Relaxed structures: P-3m1 TiS2(0001) on P3121 AlAsO4(0001)

9 cells of TiS2(0001) on 4 of AlAsO4(0001), with [2-1-10] along [11-20]; the film is strained by −3.1% and −3.1% in the plane and +2.7% along its normal. The learned potential PET-MAD placed the film on the substrate, for up to three pairs of terminations. DFT then relaxed up to 6 Å on each side of the interface, with the rest of the substrate held and the rest of the film rigid, and the same atoms of each slab alone.

The interface (20 Al, 20 As, 80 O, 72 S and 36 Ti atoms), relaxed in r2SCAN+rVV10:
228
Lattice="9.917 0 0 -4.9585 8.5884 0 0 0 56" pbc="T T F"
O 3.494 8.47 7.594
O 1.293 5.022 7.874
O -2.059 8.518 7.867
O -1.445 3.901 7.992
O 5.781 4.18 8.036
Al 4.256 1.014 8.073
O 5.675 0.034 8.307
Al -2.66 5.194 8.376
As 0.023 4.566 8.739
As 7.442 0.261 8.773
O 3.868 2.511 8.951
O -3.512 6.684 9.081
As 4.735 3.927 9.364
As -2.834 8.201 9.389
O 7.306 1.677 9.637
O -1.172 5.629 9.564
O 3.72 5.197 9.727
O 1.161 0.906 9.777
O 0.611 3.686 10.097
O 2.937 7.861 10.162
O -1.623 8.152 10.535
O 5.757 3.74 10.645
Al 1.283 2.336 10.94
Al 3.776 6.564 10.935
Al 6.499 2.178 11.068
Al -1.051 6.541 11.066
O 2.931 2.506 11.6
O 0.546 6.844 11.607
O 5.448 6.797 11.589
O 7.91 2.769 11.821
O 5.39 1.584 12.334
O 0.441 1.688 12.343
O -2.026 5.998 12.41
O 2.933 5.977 12.369
As -1.114 1.929 12.93
As 3.845 1.929 12.93
As -3.593 6.223 12.93
As 1.366 6.223 12.93
O 3.237 0.441 13.422
O 8.195 0.441 13.422
O 0.758 4.735 13.422
O 5.716 4.735 13.422
O -1.241 2.978 14.244
O 3.717 2.978 14.244
O -3.72 7.272 14.244
O 1.238 7.272 14.244
Al 2.241 0 14.797
Al 7.199 0 14.797
Al -0.239 4.294 14.797
Al 4.72 4.294 14.797
O 1.238 1.317 15.351
O 6.197 1.317 15.351
O -1.241 5.611 15.351
O 3.717 5.611 15.351
O 0.758 3.853 16.172
O 5.716 3.853 16.172
O -1.722 8.147 16.172
O 3.237 8.147 16.172
As 1.366 2.365 16.665
As 6.324 2.365 16.665
As -1.114 6.66 16.665
As 3.845 6.66 16.665
O 2.958 2.583 17.158
O 7.917 2.583 17.158
O 0.479 6.877 17.158
O 5.437 6.877 17.158
O 0.521 1.73 17.979
O 5.48 1.73 17.979
O -1.958 6.025 17.979
O 3 6.025 17.979
Al -1.12 1.94 18.533
Al 3.838 1.94 18.533
Al -3.6 6.235 18.533
Al 1.359 6.235 18.533
O 3.199 0.414 19.087
O 8.158 0.414 19.087
O 0.72 4.708 19.087
O 5.679 4.708 19.087
O -1.236 3.024 19.908
O 3.722 3.024 19.908
O -3.716 7.318 19.908
O 1.243 7.318 19.908
As 2.108 0.095 20.319
As -0.347 4.38 20.324
As 4.86 4.157 20.455
As 2.393 8.409 20.487
O 1.153 1.414 20.75
O -1.252 5.727 20.749
O 6.344 1.041 21.053
O 3.973 5.372 21.159
O 6.006 3.615 21.564
O 0.528 4.03 21.715
O 3.332 7.777 21.708
O -2.002 8.336 21.718
Al 1.481 2.605 21.998
Al -1.067 6.914 22.033
Al 6.379 2.106 22.411
O 3.121 2.781 22.458
Al 3.784 6.181 22.725
O 0.329 7.481 22.831
O 8.042 1.795 23.006
O -2.072 6.146 23.335
O 5.17 7.16 23.418
O 0.774 2.174 23.584
O 2.31 5.954 23.653
O 5.321 2.094 23.814
As 3.968 3.104 23.889
O 4.462 4.689 23.876
As -0.849 2.139 24.25
As -3.359 6.94 24.271
As 1.183 7.055 24.251
O -2.746 8.428 24.731
O -1.349 3.597 24.887
Al -1.428 5.312 24.878
Al 1.6 1.423 25.142
O 1.781 8.304 25.098
O 2.97 2.551 25.168
O 0.082 6.065 25.155
O -0.217 1.2 25.502
O -3.037 5.846 25.527
S 1.621 1.254 27.8
S 4.918 1.236 27.871
S 8.181 1.237 27.905
S -0.052 4.104 27.871
S 3.251 4.118 27.871
S 6.558 4.089 27.888
S -1.681 6.971 27.893
S 1.599 6.97 27.891
S 4.895 6.972 27.852
Ti -0.086 2.206 29.318
Ti 3.283 2.208 29.315
Ti 6.546 2.181 29.339
Ti -1.709 5.058 29.325
Ti 1.611 5.071 29.33
Ti 4.904 5.06 29.297
Ti -3.359 7.899 29.298
Ti -0.037 7.917 29.34
Ti 3.244 7.921 29.32
S -0.032 0.287 30.742
S 3.233 0.297 30.747
S 1.6 3.131 30.745
S 6.561 0.282 30.795
S -1.698 3.15 30.773
S 4.899 3.158 30.77
S -3.363 6.019 30.752
S -0.054 6.006 30.78
S 3.262 6.009 30.774
S 1.599 1.237 33.696
S 4.904 1.237 33.696
S 8.21 1.237 33.696
S -0.054 4.099 33.696
S 3.251 4.099 33.696
S 6.557 4.099 33.696
S -1.707 6.962 33.696
S 1.599 6.962 33.696
S 4.904 6.962 33.696
Ti -0.054 2.192 35.145
Ti 3.251 2.192 35.145
Ti 6.557 2.192 35.145
Ti -1.707 5.054 35.145
Ti 1.599 5.054 35.145
Ti 4.904 5.054 35.145
Ti -3.36 7.917 35.145
Ti -0.054 7.917 35.145
Ti 3.251 7.917 35.145
S -0.054 0.283 36.593
S 3.251 0.283 36.593
S 6.557 0.283 36.593
S -1.707 3.146 36.593
S 1.598 3.146 36.593
S 4.904 3.146 36.593
S -3.36 6.008 36.593
S -0.054 6.008 36.593
S 3.251 6.008 36.593
S 1.599 1.237 39.576
S 4.904 1.237 39.576
S 8.21 1.237 39.576
S -0.054 4.099 39.576
S 3.251 4.099 39.576
S 6.557 4.099 39.576
S -1.707 6.962 39.576
S 1.599 6.962 39.576
S 4.904 6.962 39.576
Ti -0.054 2.192 41.025
Ti 3.251 2.192 41.025
Ti 6.557 2.192 41.025
Ti -1.707 5.054 41.025
Ti 1.599 5.054 41.025
Ti 4.904 5.054 41.025
Ti -3.36 7.917 41.025
Ti -0.054 7.917 41.025
Ti 3.251 7.917 41.025
S -0.054 0.283 42.474
S 3.251 0.283 42.474
S 6.557 0.283 42.474
S -1.707 3.146 42.474
S 1.598 3.146 42.474
S 4.904 3.146 42.474
S -3.36 6.008 42.474
S -0.054 6.008 42.474
S 3.251 6.008 42.474
S 1.599 1.228 45.438
S 4.904 1.228 45.438
S 8.21 1.228 45.438
S -0.054 4.091 45.438
S 3.251 4.091 45.438
S 6.557 4.091 45.438
S -1.707 6.954 45.438
S 1.599 6.954 45.438
S 4.904 6.954 45.438
Ti -0.057 2.177 46.883
Ti 3.249 2.177 46.883
Ti 6.554 2.177 46.883
Ti -1.71 5.04 46.883
Ti 1.596 5.04 46.883
Ti 4.902 5.04 46.883
Ti -3.363 7.902 46.883
Ti -0.057 7.902 46.883
Ti 3.249 7.902 46.883
S -0.055 0.274 48.338
S 3.251 0.274 48.338
S 6.557 0.274 48.338
S -1.707 3.137 48.338
S 1.598 3.137 48.338
S 4.904 3.137 48.338
S -3.36 5.999 48.338
S -0.055 5.999 48.338
S 3.251 5.999 48.338

The strained slab of P-3m1 TiS2(0001) alone (72 S and 36 Ti atoms), relaxed in r2SCAN+rVV10:
108
Lattice="9.917 0 0 -4.9585 8.5884 0 0 0 33.6" pbc="T T F"
S 1.553 1.188 6.55
S 4.859 1.188 6.55
S 3.206 4.052 6.549
S 1.553 6.914 6.55
S 4.858 6.914 6.55
S 8.165 1.19 6.55
S -0.1 4.052 6.551
S 6.512 4.052 6.551
S -1.753 6.913 6.55
Ti -0.099 2.143 8.005
Ti 3.209 2.144 8.003
Ti 6.514 2.144 8.005
Ti -1.75 5.008 8.005
Ti 1.556 5.005 8.005
Ti 4.863 5.007 8.005
Ti -3.401 7.871 8.003
Ti -0.096 7.87 8.006
Ti 3.209 7.868 8.004
S -0.099 0.235 9.45
S 3.205 0.236 9.45
S -1.752 3.098 9.45
S -3.405 5.96 9.45
S 3.206 5.961 9.449
S 6.512 0.234 9.45
S 1.554 3.097 9.45
S 4.86 3.098 9.45
S -0.099 5.961 9.451
S 1.555 1.193 12.409
S 4.86 1.193 12.409
S 8.166 1.193 12.409
S -0.098 4.055 12.409
S 3.207 4.055 12.409
S 6.513 4.055 12.409
S -1.751 6.918 12.409
S 1.555 6.918 12.409
S 4.86 6.918 12.409
Ti -0.098 2.148 13.857
Ti 3.207 2.148 13.857
Ti 6.513 2.148 13.857
Ti -1.751 5.01 13.857
Ti 1.555 5.01 13.857
Ti 4.86 5.01 13.857
Ti -3.404 7.873 13.857
Ti -0.098 7.873 13.857
Ti 3.207 7.873 13.857
S -0.098 0.239 15.306
S 3.207 0.239 15.306
S 6.513 0.239 15.306
S -1.751 3.102 15.306
S 1.554 3.102 15.306
S 4.86 3.102 15.306
S -3.404 5.965 15.306
S -0.098 5.965 15.306
S 3.207 5.965 15.306
S 1.555 1.193 18.289
S 4.86 1.193 18.289
S 8.166 1.193 18.289
S -0.098 4.055 18.289
S 3.207 4.055 18.289
S 6.513 4.055 18.289
S -1.751 6.918 18.289
S 1.555 6.918 18.289
S 4.86 6.918 18.289
Ti -0.098 2.148 19.737
Ti 3.207 2.148 19.737
Ti 6.513 2.148 19.737
Ti -1.751 5.01 19.737
Ti 1.555 5.01 19.737
Ti 4.86 5.01 19.737
Ti -3.404 7.873 19.737
Ti -0.098 7.873 19.737
Ti 3.207 7.873 19.737
S -0.098 0.239 21.186
S 3.207 0.239 21.186
S 6.513 0.239 21.186
S -1.751 3.102 21.186
S 1.554 3.102 21.186
S 4.86 3.102 21.186
S -3.404 5.965 21.186
S -0.098 5.965 21.186
S 3.207 5.965 21.186
S 1.555 1.184 24.15
S 4.86 1.184 24.15
S 8.166 1.184 24.15
S -0.098 4.047 24.15
S 3.207 4.047 24.15
S 6.513 4.047 24.15
S -1.751 6.91 24.15
S 1.555 6.91 24.15
S 4.86 6.91 24.15
Ti -0.101 2.133 25.596
Ti 3.205 2.133 25.596
Ti 6.51 2.133 25.596
Ti -1.754 4.996 25.596
Ti 1.552 4.996 25.596
Ti 4.858 4.996 25.596
Ti -3.407 7.858 25.596
Ti -0.101 7.858 25.596
Ti 3.205 7.858 25.596
S -0.099 0.23 27.051
S 3.207 0.23 27.051
S 6.513 0.23 27.051
S -1.751 3.093 27.051
S 1.554 3.093 27.051
S 4.86 3.093 27.051
S -3.404 5.955 27.051
S -0.099 5.955 27.051
S 3.207 5.955 27.051
